Relaxed point defects in CaHf4Ge4 (P21/c)

Each is one defect in a periodic cell, named by the atoms that it adds and removes. Nearby atoms may have rearranged, and its site needn't be the most stable one. Unless it was free, the lattice is the bulk crystal's, which may come from another functional.

One Ca vacancy (Ca7Ge32Hf32), relaxed in r2SCAN:
71
Lattice="-0.0754 7.2283 -7.157 -0.1508 0 -14.314 -14.0238 0 -28.8465" pbc="T T T"
Ge -13.588 6.942 -47.928
Ge -13.566 3.923 -44.355
Hf -12.362 4.828 -41.992
Ge -13.52 6.98 -40.822
Ge -10.6 4.478 -39.856
Ca -12.818 2.361 -39.543
Hf -12.332 5.984 -38.434
Hf -10.589 3.563 -37.18
Ge -13.485 3.887 -37.136
Ge -10.576 6.35 -36.29
Hf -12.29 4.835 -34.852
Hf -8.863 4.823 -34.855
Ge -10.58 2.556 -34.627
Ge -7.769 6.984 -33.76
Hf -10.566 0.025 -33.636
Ge -10.564 4.508 -32.692
Ca -12.743 2.375 -32.452
Hf -8.508 2.356 -32.441
Hf -8.819 6.017 -31.276
Hf -12.27 6.088 -31.185
Ge -10.513 1.041 -31.033
Ge -7.736 3.851 -30.181
Hf -10.509 3.606 -30.037
Ge -10.509 6.382 -29.104
Hf -8.46 1.271 -28.862
Ca -12.706 1.247 -28.85
Hf -5.876 5.951 -28.611
Hf -8.779 4.826 -27.718
Ge -10.47 2.572 -27.446
Ge -6.592 3.377 -27.287
Ge -7.697 6.978 -26.596
Hf -10.476 0.016 -26.451
Ge -3.815 6.19 -26.449
Hf -5.509 1.215 -26.179
Hf -8.395 2.346 -25.282
Hf -5.83 4.887 -25.027
Hf -8.739 6.02 -24.133
Ge -10.392 1.036 -23.856
Hf -3.793 7.212 -23.856
Ge -6.559 0.24 -23.712
Ge -7.659 3.865 -23.016
Ge -3.778 4.643 -22.871
Hf -5.476 2.401 -22.611
Hf -8.367 1.28 -21.683
Hf -5.801 5.949 -21.456
Ca -1.549 5.977 -21.475
Ge -3.753 0.868 -21.192
Hf -3.755 3.623 -20.282
Ge -6.524 3.368 -20.135
Ge -3.752 6.183 -19.293
Hf -5.443 1.208 -19.023
Hf -2.007 1.233 -19.042
Ca -1.5 4.839 -17.91
Hf -5.764 4.883 -17.877
Ge -3.721 2.747 -17.609
Hf -3.711 7.213 -16.697
Ge -6.484 0.246 -16.547
Ge -3.689 4.66 -15.7
Hf -1.962 2.373 -15.479
Hf -5.399 2.409 -15.446
Ca -1.402 6.054 -14.316
Ge -3.687 0.867 -14.038
Ge -0.771 3.335 -13.145
Hf -3.67 3.63 -13.119
Hf -1.936 1.226 -11.918
Ca -1.426 4.85 -10.743
Ge -3.626 2.738 -10.444
Ge -0.773 0.276 -9.623
Hf -1.843 2.352 -8.298
Ge -0.655 3.286 -5.979
Ge -0.638 0.278 -2.408

One Hf vacancy (Ca8Ge32Hf31), relaxed in r2SCAN:
71
Lattice="-0.0754 7.2283 -7.157 -0.1508 0 -14.314 -14.0238 0 -28.8465" pbc="T T T"
Ge -13.604 6.93 -47.936
Ge -13.564 3.898 -44.339
Hf -12.384 4.848 -42.016
Ge -13.536 6.944 -40.735
Hf -10.679 7.226 -40.721
Ge -10.735 4.532 -39.8
Ca -12.831 2.348 -39.565
Hf -10.627 3.643 -37.2
Ge -13.486 3.954 -37.108
Ge -10.538 6.332 -36.259
Ca -12.772 1.239 -35.991
Hf -12.263 4.828 -34.818
Hf -8.828 4.813 -34.847
Ge -10.519 2.565 -34.605
Ge -7.76 6.981 -33.742
Ge -10.51 4.486 -32.683
Ca -12.737 2.377 -32.42
Hf -8.429 2.384 -32.425
Hf -12.246 6 -31.268
Hf -8.81 6.021 -31.275
Ge -10.416 1.069 -31.03
Ge -7.723 3.883 -30.13
Hf -10.498 3.595 -30.024
Ge -10.497 6.363 -29.103
Ca -12.679 1.13 -28.955
Hf -8.463 1.258 -28.856
Hf -5.884 5.949 -28.607
Hf -8.803 4.828 -27.655
Ge -10.467 2.591 -27.414
Ge -6.607 3.364 -27.301
Ge -7.702 6.992 -26.58
Hf -10.471 0.016 -26.471
Ge -3.825 6.168 -26.447
Hf -5.509 1.215 -26.184
Hf -8.417 2.346 -25.285
Hf -5.852 4.883 -25.043
Hf -8.785 6.008 -24.114
Ge -10.42 1.048 -23.864
Hf -3.818 7.203 -23.862
Ge -6.552 0.241 -23.708
Ge -7.666 3.854 -23.024
Ge -3.791 4.656 -22.874
Hf -5.48 2.406 -22.62
Hf -8.351 1.272 -21.693
Hf -5.807 5.959 -21.462
Ca -1.567 5.985 -21.472
Ge -3.756 0.872 -21.198
Hf -3.746 3.625 -20.285
Ge -6.499 3.367 -20.147
Ge -3.753 6.183 -19.286
Hf -5.429 1.211 -19.032
Hf -2.003 1.2 -19.048
Hf -5.771 4.881 -17.873
Ca -1.509 4.85 -17.9
Ge -3.713 2.748 -17.617
Hf -3.715 7.21 -16.695
Ge -6.502 0.232 -16.571
Ge -3.716 4.645 -15.71
Hf -5.41 2.395 -15.473
Hf -1.957 2.361 -15.482
Ca -1.483 5.972 -14.313
Ge -3.685 0.868 -14.046
Ge -0.744 3.294 -13.121
Hf -3.679 3.618 -13.126
Hf -1.935 1.221 -11.9
Ca -1.367 4.854 -10.719
Ge -3.636 2.751 -10.46
Ge -0.74 0.287 -9.544
Hf -1.886 2.404 -8.324
Ge -0.677 3.303 -5.997
Ge -0.706 0.31 -2.443

One Ge vacancy (Ca8Ge31Hf32), relaxed in r2SCAN:
71
Lattice="-0.0754 7.2283 -7.157 -0.1508 0 -14.314 -14.0238 0 -28.8465" pbc="T T T"
Ge -13.601 6.934 -47.947
Ge -13.563 3.916 -44.355
Hf -12.317 4.861 -41.994
Hf -10.545 7.218 -40.801
Ge -10.59 4.501 -39.877
Ca -12.827 2.387 -39.608
Hf -12.378 6.059 -38.571
Hf -10.587 3.604 -37.23
Ge -13.457 3.928 -37.231
Ge -10.615 6.348 -36.336
Ca -12.779 1.226 -35.997
Hf -8.87 4.838 -34.895
Hf -12.293 4.81 -34.849
Ge -10.539 2.559 -34.632
Ge -7.781 6.996 -33.772
Ge -10.539 4.482 -32.723
Hf -8.487 2.354 -32.454
Ca -12.748 2.322 -32.442
Hf -12.256 6.008 -31.28
Hf -8.822 6.024 -31.303
Ge -10.511 1.041 -31.073
Ge -7.744 3.854 -30.202
Hf -10.513 3.602 -30.055
Ge -10.499 6.368 -29.142
Ca -12.708 1.248 -28.862
Hf -8.481 1.263 -28.88
Hf -5.857 5.968 -28.587
Hf -8.766 4.819 -27.74
Ge -10.473 2.583 -27.459
Ge -6.588 3.381 -27.262
Ge -7.672 6.973 -26.607
Hf -10.479 0.005 -26.49
Ge -3.816 6.2 -26.421
Hf -5.517 1.211 -26.162
Hf -8.415 2.34 -25.279
Hf -5.819 4.881 -25.013
Hf -8.727 6.021 -24.128
Ge -10.442 1.042 -23.891
Hf -3.806 7.22 -23.823
Ge -6.552 0.234 -23.698
Ge -7.653 3.856 -23.026
Ge -3.778 4.653 -22.839
Hf -5.47 2.402 -22.595
Hf -8.354 1.276 -21.715
Hf -5.808 5.957 -21.452
Ca -1.532 5.983 -21.462
Ge -3.752 0.877 -21.167
Hf -3.743 3.618 -20.246
Ge -6.528 3.381 -20.134
Ge -3.741 6.193 -19.275
Hf -5.44 1.226 -19.01
Hf -2.058 1.237 -18.975
Hf -5.759 4.884 -17.868
Ca -1.509 4.852 -17.876
Ge -3.734 2.758 -17.565
Hf -3.705 7.222 -16.684
Ge -6.483 0.253 -16.547
Ge -3.718 4.656 -15.692
Hf -5.416 2.414 -15.411
Hf -1.963 2.388 -15.414
Ca -1.497 5.983 -14.344
Ge -3.688 0.869 -14.009
Ge -0.739 3.379 -13.064
Hf -3.681 3.637 -13.096
Hf -1.921 1.241 -11.905
Ca -1.436 4.887 -10.694
Ge -3.632 2.738 -10.432
Ge -0.732 0.294 -9.55
Hf -1.881 2.389 -8.289
Ge -0.696 3.282 -5.926
Ge -0.648 0.34 -2.41
